Relaxed structures: amorphous As33Sb16Se51

A learned potential made each cell by melting and quenching, and DFT then relaxed it at 0 K.

A cell of the glass, with its volume free (As32Sb16Se50), relaxed in r2SCAN+rVV10:
98
Lattice="14.0685 0 0 0 14.0685 0 0 0 14.0685" pbc="T T T"
Se 10.752 12.867 0.001
As 9.57 8.728 0.147
Se 13.566 2.148 0.192
Sb 1.356 9.625 0.247
As 3.83 0.938 0.565
As 2.584 5.118 0.779
Se 0.393 6.108 0.907
As 11.282 2.374 0.976
As 7.816 11.668 1.692
Se 5.426 11.907 1.87
Se 4.711 8.4 2.03
Se 5.254 2.203 2.085
As 6.537 6.794 2.088
Se 2.12 0.608 2.311
As 8.778 7.804 2.255
As 10.901 0.308 2.511
Se 1.024 10.051 2.806
Se 13.012 13.346 2.882
Se 10.521 11.08 3.028
As 2.251 4.308 3.091
Se 11.897 7.678 3.057
As 8.408 9.925 3.432
Sb 0.037 6.288 3.534
As 3.367 2.146 3.613
Se 12.781 4.057 3.749
Se 8.039 4.437 3.734
Se 7.665 0.342 3.876
As 3.292 7.664 3.882
Sb 12.721 9.932 4.049
Sb 5.351 13.206 4.159
Se 4.086 5.366 4.258
As 6.675 6.258 4.526
Se 10.895 1.362 4.876
Sb 10.112 5.6 5.042
Se 2.24 11.896 5.439
Se 0.786 1.33 5.487
Sb 12.791 13.827 5.633
Se 4.478 8.677 5.708
Se 6.519 11.581 5.841
Se 8.466 7.438 5.859
Sb 8.627 13.103 5.893
As 7.707 2.607 6.306
Sb 13.309 3.67 6.334
Se 0.731 8.738 6.368
Se 4.108 1.397 6.633
Se 10.762 9.92 6.673
Se 1.563 4.738 6.767
As 2.737 9.993 6.851
Se 12.234 6.215 7.06
Se 9.681 3.79 7.253
Se 6.165 4.154 7.438
Sb 2.278 13.766 7.401
Se 7.959 0.761 7.883
Sb 0.499 6.74 8.112
As 12.471 10.862 8.118
Se 12.882 1.12 8.249
Sb 10.188 8.158 8.579
As 8.051 5.068 8.704
Se 4.486 12.62 8.723
Se 10.682 12.366 8.995
Sb 5.134 1.07 9.054
As 4.922 9.303 9.54
Se 2.409 1.938 9.724
Se 12.339 9.125 9.8
As 2.61 8.461 9.85
Se 8.404 9.532 9.967
As 11.736 0.257 10.081
Se 5.74 7.091 10.079
Se 1.407 10.464 10.279
Se 7.583 3.444 10.395
Se 10.831 5.113 10.37
As 2.585 5.177 10.692
Se 8.21 13.228 10.955
Se 13.633 13.135 11.091
Sb 3.187 12.249 11.242
Se 0.258 4.829 11.433
Sb 9.784 11.196 11.41
Se 5.051 10.47 11.682
As 1.464 1.203 11.776
As 13.474 2.6 11.84
As 4.228 3.64 11.84
As 9.534 3.626 11.804
Se 5.237 0.582 12.017
As 11.15 6.875 11.992
As 2.551 7.268 12.027
As 8.715 7.139 12.479
Sb 5.197 7.406 12.635
As 7.014 13.469 13.012
As 10.344 1.039 13.15
Se 5.597 4.957 13.358
As 2.614 2.856 13.523
Se 12.964 10.152 13.651
Se 7.801 10.286 13.711
As 8.947 5.036 13.778
Sb 13.418 12.704 13.808
Se 11.336 5.425 13.946
Se 2.342 11.991 13.929
Se 8.131 1.363 14.03

A cell of the glass, with its volume free (As34Sb16Se52), relaxed in r2SCAN+rVV10:
102
Lattice="14.4092 0 0 0 14.4092 0 0 0 14.4092" pbc="T T T"
Sb 8.814 3.053 0.179
Se 11.368 3.343 0.174
Se 3.455 4.18 0.28
As 1.777 7.519 0.389
As 2.411 11.238 0.424
Se 4.663 0.225 0.566
Se 12.636 0.235 0.744
Se 11.996 7.546 1.052
Sb 5.6 2.639 1.217
Se 1.177 13.116 1.226
Se 8.521 8.344 1.495
As 13.252 12.467 1.557
Se 1.285 9.502 1.732
As 10.521 0.582 1.877
As 10.643 9.359 1.927
Se 0.775 6.049 2.03
Se 8.123 4.659 2.232
As 5.941 13.427 2.227
Se 5.383 9.765 2.251
Se 9.741 12.824 2.534
As 3.765 3.815 2.745
As 0.367 2.479 2.904
As 13.295 7.218 3.01
As 2.682 1.656 3.101
Se 6.996 0.995 3.267
As 7.395 9.281 3.492
Se 12.448 4.897 3.585
As 11.604 1.579 3.885
As 9.151 3.52 4.059
Se 4.463 13.101 4.126
As 13.847 0.592 4.244
As 6.827 6.926 4.275
Sb 3.838 9.438 4.318
Se 4.454 6.888 4.501
Se 0.754 11.353 4.734
As 0.107 3.965 4.88
As 10.412 5.563 4.925
As 10.412 12.572 4.915
Se 3.517 2.301 5.327
Sb 5.562 0.684 5.485
Se 10.419 0.463 5.591
Se 7.406 3.549 5.734
Se 5.8 10.218 5.909
Se 8.326 12.457 6.131
Se 13.778 2.082 6.175
Se 9.374 8.686 6.195
As 13.299 11.558 6.208
Sb 1.96 13.253 6.515
As 7.617 7.085 6.664
Se 12.962 8.103 6.732
Se 10.911 4.925 7.121
As 5.644 8.352 7.407
As 0.164 9.825 7.46
As 8.677 10.535 7.569
Se 13.994 13.41 7.606
Sb 0.04 5.65 7.727
Se 2.109 7.199 7.716
Sb 9.047 2.999 7.784
Se 2.983 11.238 7.836
Se 1.792 3.512 8.056
Se 10.834 11.04 8.467
Se 3.133 0.379 8.618
Sb 3.566 5.251 8.714
Sb 4.812 12.888 8.857
Sb 11.665 8.611 9.014
Se 7.709 4.708 9.166
Se 6.996 1.235 9.377
As 6.392 9.643 9.426
Se 10.846 0.064 9.453
Se 13.765 9.956 9.77
Se 8.021 8.016 10.075
Se 13.796 6.112 10.239
Sb 8.533 13.702 10.334
Se 14.069 0.836 10.439
Se 4.279 8.895 10.435
Se 11.171 3.437 10.588
Sb 1.826 12.422 10.939
As 7.693 3.095 10.971
Sb 0.907 3.183 10.996
As 1.298 7.45 11.027
As 2.806 5.453 11.326
Se 4.392 12.63 11.449
As 5.233 6.087 11.471
Sb 11.533 0.842 11.85
Se 5.504 3.65 11.901
Se 12.549 12.513 12.011
As 2.768 1.532 12.07
As 0.791 14.396 12.404
As 8.254 8.503 12.501
Se 10.604 9.123 12.504
Se 7.224 10.661 12.52
Sb 11.176 5.045 12.563
Se 8.892 0.246 12.667
Se 1.473 10.536 12.722
Sb 4.822 9.674 12.864
Se 8.569 5.146 13.024
Se 0.041 7.351 13.146
Se 0.051 3.497 13.509
Se 5.408 7.157 13.633
As 12.904 11.113 13.871
As 1.925 2.274 14.273
As 10.49 10.774 14.284

A cell of the glass, with its volume free (As32Sb16Se50), relaxed in r2SCAN+rVV10:
98
Lattice="14.1613 0 0 0 14.1613 0 0 0 14.1613" pbc="T T T"
Se 11.802 3.202 0.081
Se 4.219 3.873 0.367
Se 7.648 13.203 0.547
As 5.451 1.797 0.666
Se 8.923 5.43 1.085
As 13.336 6.47 1.106
Se 4.528 11.062 1.235
Sb 12.389 14.09 1.327
As 1.599 5.886 1.392
Sb 9.113 2.799 1.508
Sb 1.907 11.238 1.631
Se 3.648 0.466 1.682
Se 5.277 7.684 1.754
As 12.843 4.211 2.039
Se 10.479 10.713 2.026
As 12.772 11.511 2.057
As 1.09 3.543 2.215
Se 10.073 0.008 2.648
Se 6.723 2.306 2.625
As 5.13 12.959 2.669
As 5.733 5.539 2.775
Se 12.418 7.773 2.983
Se 1.73 8.607 3.138
As 8.923 7.531 3.397
As 10.904 6.123 3.932
Se 7.135 10.284 4.05
Sb 4.186 8.281 4.055
Se 12.991 1.809 4.241
Se 3.872 5.673 4.33
Sb 0.647 14.034 4.269
Se 3.871 2.128 4.536
Se 13.219 11.967 4.46
Se 7.382 6.102 4.565
Se 3.836 12.234 4.566
Se 9.539 2.898 4.749
As 10.828 0.814 4.803
Se 7.375 13.843 5.124
Sb 0.275 8.624 5.349
Se 10.598 10.417 5.313
Se 0.683 5.997 5.415
As 8.66 8.976 5.394
Sb 6.053 11.741 5.924
As 5.51 3.004 6.068
Sb 1.945 2.586 6.297
Se 10.917 6.521 6.325
Se 1.307 0.043 6.788
Se 2.396 9.441 6.752
As 6.33 0.815 6.964
As 9.315 3.432 7.103
Sb 13.172 5.601 7.329
As 12.054 13.389 7.495
Se 11.528 2.61 7.632
As 10.909 10.203 7.716
Se 3.92 3.102 7.91
Sb 5.602 7.792 7.911
Se 13.101 11.224 7.924
As 9.77 12.399 7.899
Se 8.171 1.594 8.276
Se 13.408 8.011 8.317
Se 7.496 9.598 8.339
Se 6.901 5.565 8.41
Se 2.707 6.058 8.601
Sb 1.727 8.466 9.079
Se 4.309 11.96 9.35
Se 0.842 2.986 9.508
As 4.499 0.228 9.724
Sb 6.88 11.736 9.794
As 11.138 1.994 9.913
Se 10.391 6.316 9.891
As 12.133 13.88 9.914
As 5.825 4.547 10.318
Se 10.035 12.706 10.31
Se 4.948 8.176 10.392
As 1.016 0.746 10.487
As 3.863 6.07 10.758
As 8.268 7.252 10.822
Sb 11.3 8.59 10.78
As 13.024 3.334 10.92
Se 6.463 0.3 11.093
Se 3.112 0.801 11.643
As 9.066 3.981 11.882
Se 13.542 7.893 11.902
Se 2.545 10.466 12.071
Se 6.698 10.599 12.112
Sb 0.236 11.706 12.074
As 7.149 5.521 12.205
Se 13.817 1.56 12.354
Se 9.556 8.125 12.757
Sb 5.612 12.756 13.106
Se 8.428 2.096 13.217
Se 1.167 5.086 13.243
Se 11.38 13.17 13.28
As 10.536 5.312 13.48
As 13.478 9.624 13.591
Sb 9.499 11.477 13.89
As 1.754 9.237 13.986
As 1.979 2.975 14.081
Se 1.027 13.14 14.089

A cell of the glass, with its volume free (As34Sb16Se52), relaxed in r2SCAN+rVV10:
102
Lattice="14.449 0 0 0 14.449 0 0 0 14.449" pbc="T T T"
Se 9.051 4.959 0.171
As 5.044 14.023 0.287
As 3.934 6.816 0.456
Se 7.379 0.175 0.601
Se 4.895 11.643 0.804
As 12.185 6.06 0.909
As 3.189 3.1 1.049
Se 0.123 6.353 1.015
As 7.095 2.454 1.35
As 11.613 3.711 1.497
As 13.896 8.65 1.501
Se 2.091 1.016 1.621
Sb 7.914 6.949 1.575
Se 8.308 11.533 1.774
Se 13.792 2.767 1.937
Se 2.895 8.457 1.923
Sb 12.868 14.025 2.263
As 4.193 0.133 2.516
Se 5.895 5.492 2.495
Se 11.812 7.833 2.472
Se 12.149 11.501 2.51
As 5.027 2.453 2.678
Se 10.475 0.27 2.895
As 7.459 9.803 3.188
Sb 9.947 12.198 3.786
As 9.36 3.709 3.92
Se 9.293 6.079 4.078
As 5.495 11.105 4.073
As 6.362 13.492 4.235
Sb 3.265 7.78 4.425
Sb 0.678 4.301 4.654
Se 9.339 9.752 4.662
As 13.811 0.133 4.786
Se 12.643 5.129 4.92
Se 1.938 9.938 4.981
Sb 6.419 5.451 5.093
Se 0.948 6.837 5.155
Se 7.479 3.094 5.304
Se 4.049 4.18 5.318
As 13.67 12.104 5.377
As 3.13 13.07 5.437
As 11.303 3.238 5.522
Se 8.315 13.347 5.56
As 11.627 0.486 5.966
Se 11.409 12.298 6.208
Se 5.098 14.186 6.178
Se 5.521 10.291 6.298
Se 12.326 8.562 6.675
As 3.229 10.96 6.772
Se 0.938 3.389 7.093
Sb 1.446 14.369 7.134
Sb 2.947 4.964 7.548
Se 10.401 3.956 7.618
Se 8.756 7.572 7.562
Se 0.239 12.107 7.614
Se 12.688 0.985 8.109
As 12.617 6.646 8.149
Se 9.018 0.691 8.348
Sb 10.519 9.392 8.344
Se 5.904 5.995 8.397
Se 0.433 7.091 8.837
Se 4.155 3.054 8.918
As 10.829 2.127 9.114
Se 2.911 14.438 9.309
Se 3.102 8.928 9.424
As 9.874 13.174 9.422
As 7.363 7.564 9.478
As 7.712 11.956 9.595
As 4.205 11.044 9.683
Se 11.498 7.717 10.09
As 7.776 3.808 10.23
As 5.402 4.562 10.304
As 2.274 12.433 10.431
As 0.753 3.106 10.532
Se 13.041 4.239 10.835
Se 12.421 11.279 10.784
Se 8.698 10.244 11.017
Se 6.301 0.987 11.081
Se 8.077 5.988 11.281
Sb 14.431 6.457 11.331
Sb 4.585 7.939 11.397
Se 2.026 4.88 11.598
Se 9.794 13.815 11.808
Sb 13.556 0.001 11.947
As 5.271 10.489 11.858
Sb 7.11 13.122 11.981
As 7.799 2.425 12.293
Sb 0.018 10.627 12.262
Se 3.467 13.367 12.348
Se 1.006 1.671 12.494
Sb 10.565 11.228 12.656
Sb 10.536 6.429 13.004
Se 2.585 7.834 13.072
Se 11.825 1.345 13.447
Se 4.223 2.39 13.419
As 3.455 11.179 13.378
Se 9.45 8.573 13.69
As 6.214 3.684 13.808
Se 12.875 9.201 13.768
Se 14.306 12.76 13.769
As 13.206 3.184 14.057
Se 5.978 7.871 14.236

A cell of the glass, with its volume free (As32Sb16Se50), relaxed in r2SCAN+rVV10:
98
Lattice="14.2493 0 0 0 14.2493 0 0 0 14.2493" pbc="T T T"
Sb 0.985 11.999 0.021
Se 13.362 3.178 0.089
Se 5.112 1.106 0.41
Se 6.029 9.207 0.64
Se 9.984 9.287 0.699
Se 2.519 5.727 0.871
Se 11.116 0.191 1.007
Se 13.175 10.799 1.034
Se 10.201 5.481 1.08
Se 8.193 12.36 1.22
As 11.391 7.543 1.635
As 2.533 10.421 1.663
Se 7.918 2.051 1.762
Se 1.754 0.429 1.963
Se 6.084 5.613 2.136
As 4.15 12.263 2.073
As 10.301 12.485 2.276
Sb 3.678 4.4 2.804
As 13.853 0.959 2.929
Sb 5.794 8.335 3.042
Sb 10.041 1.902 3.336
Se 0.644 4.251 3.346
Se 8.46 7.914 3.259
Se 0.151 8.191 3.33
Se 5.763 11.297 3.613
As 1.204 10.34 3.807
As 2.911 13.611 3.8
Sb 7.951 5.165 3.957
Sb 6.899 0.118 4.158
Se 13.462 13.219 4.207
Se 4.4 1.162 4.348
Se 9.806 13.762 4.38
Se 11.394 10 4.676
As 0.462 2.345 4.803
Sb 2.211 5.896 4.767
As 11.303 6.652 4.87
Se 8.014 2.415 5.127
Se 2.906 9.323 5.176
As 13.081 8.407 5.417
As 9.668 8.464 5.363
Se 12.515 2.457 5.734
Se 6.366 5.936 5.852
Sb 4.402 11.318 6.07
Se 6.443 9.726 6.348
Se 3.265 4.149 6.393
Sb 12.823 14.128 6.606
Se 6.785 13.449 6.692
Se 10.753 5.281 6.784
Se 1.06 0.3 7.317
Se 0.006 5.712 7.416
Sb 5.886 1.502 7.508
Se 13.655 11.395 7.493
As 1.211 3.638 7.553
Se 9.805 11.137 7.63
As 7.566 4.938 7.697
As 1.834 7.241 7.791
As 9.297 6.638 8.22
Se 12.455 8.061 8.64
As 6.058 9.225 8.656
Se 4.054 10.307 8.856
Se 4.106 0.58 9.199
Se 7.847 1.815 9.232
Sb 0.897 12.714 9.15
Se 5.999 5.73 9.334
As 0.456 8.726 9.299
Sb 11.662 10.449 9.36
As 8.264 10.886 9.474
Se 2.302 3.897 9.693
As 2.81 6.254 9.861
As 5.508 13.039 9.933
Se 12.714 3.191 10.168
Se 9.712 5.32 10.21
Se 12.953 13.315 10.459
Se 9.463 9.261 10.658
As 7.324 0.211 10.926
As 0.725 6.954 11.002
Se 8.882 12.679 11.031
As 0.386 2.008 11.07
As 11.175 1.575 11.212
As 7.475 5.043 11.188
Se 4.416 8.564 11.883
Se 1.156 10.649 12.035
Se 4.607 12.611 12.126
Se 12.274 8.241 12.3
As 13.142 0.551 12.434
Se 4.306 4.153 12.396
Se 7.607 7.067 12.496
As 5.67 2.117 12.564
As 0.617 3.95 12.62
As 3.774 0.534 12.73
Se 9.888 2.809 12.825
Sb 1.99 8.398 12.935
Sb 11.777 5.023 13.306
Sb 11.511 10.529 13.279
As 5.453 7.213 13.596
As 2.631 3.585 14.022
Sb 8.733 0.433 14.133
As 13.246 7.239 14.237

A cell of the glass, with its volume free (As34Sb16Se52), relaxed in r2SCAN+rVV10:
102
Lattice="14.4925 0 0 0 14.4925 0 0 0 14.4925" pbc="T T T"
Se 11.438 4.125 0.184
Sb 9.097 9.702 0.182
As 7.295 6.489 0.489
Se 13.122 7.905 0.499
Se 0.396 11.379 0.709
Sb 5.65 12.388 0.697
Sb 6.8 1.877 0.761
Se 14.446 0.951 0.969
As 14.385 4.363 0.992
As 2.255 5.225 1.146
As 5.267 9.103 1.135
Se 9.258 1.293 1.283
Se 5.097 6.721 1.354
Sb 10.47 6.178 1.532
Se 8.18 4.907 2.076
Se 2.92 13.336 2.081
As 3.57 1.176 2.254
Se 1.67 7.093 2.655
Se 9.673 9.335 2.706
Sb 9.345 13.732 2.865
Se 5.86 0.989 3.022
Sb 11.69 10.972 3.046
Sb 3.816 9.714 3.324
Se 11.842 14.43 3.474
As 12.15 3.277 3.597
Se 11.89 5.697 3.655
Se 13.634 9.383 3.812
As 0.554 0.9 4.075
Se 5.827 11.156 4.211
As 0.058 3.342 4.297
Se 2.883 1.551 4.524
As 2.669 6.33 4.726
As 4.788 7.596 4.657
As 4.376 13.001 4.864
Se 8.486 0.119 5.132
Se 8.14 7.793 5.169
Sb 8.415 5.188 5.616
Se 11.157 11.231 5.598
Se 5.804 4.749 5.701
Se 11.16 2.976 5.784
Se 2.447 11.82 5.787
Sb 11.029 0.327 5.899
As 1.268 7.852 6.141
As 13.162 9.944 6.104
Se 14.201 0.395 6.319
Se 12.053 7.841 6.688
As 4.856 8.966 6.744
As 14.174 2.84 6.766
As 5.754 2.735 7.013
Se 5.362 13.687 6.969
As 0.317 5.733 7.053
Se 8.161 2.587 7.492
As 8.314 8.149 7.528
Se 1.981 2.588 7.561
As 2.56 4.921 7.836
Se 8.146 11.548 7.839
Se 2.812 8.358 7.901
As 2.457 13.058 7.921
Se 9.238 5.989 8.021
Se 6.09 7.565 8.3
As 4.585 11.843 8.34
Se 0.703 11.68 8.912
Se 11.27 3.404 9.242
As 5.368 3.922 9.212
Sb 11.845 8.28 9.22
Se 11.774 10.87 9.223
As 7.54 13.51 9.19
As 14.222 5.923 9.476
As 7.89 3.679 9.668
Se 14.38 8.291 9.825
Sb 10.34 0.951 9.889
Sb 9.281 10.597 9.927
Sb 14.39 13.863 10.054
Se 1.956 5.357 10.173
Se 5.57 12.745 10.349
Se 4.803 1.978 10.525
As 2.412 2.146 10.925
Se 2.335 14.206 10.878
Se 8.065 1.654 11.031
Se 9.026 12.952 11.074
As 7.768 6.608 11.352
As 12.063 3.554 11.48
Sb 4.456 8.181 11.768
Se 11.742 1.211 12.072
Se 13.451 12.814 12.226
Se 4.634 5.592 12.327
Se 10.039 6.613 12.261
Se 6.933 8.688 12.301
As 9.994 4.225 12.741
Sb 0.29 10.617 12.71
As 6.819 4.998 12.982
As 12.498 9.134 12.963
Se 4.09 11.521 13.21
Se 2.611 2.533 13.353
Se 1.782 6.455 13.647
Se 5.696 0.057 13.742
As 0.232 2.604 13.728
As 13.872 5.992 13.696
Se 11.246 10.942 13.888
As 3.406 9.343 14.008
Se 8.169 12.092 14.429
Sb 1.52 13.568 14.355
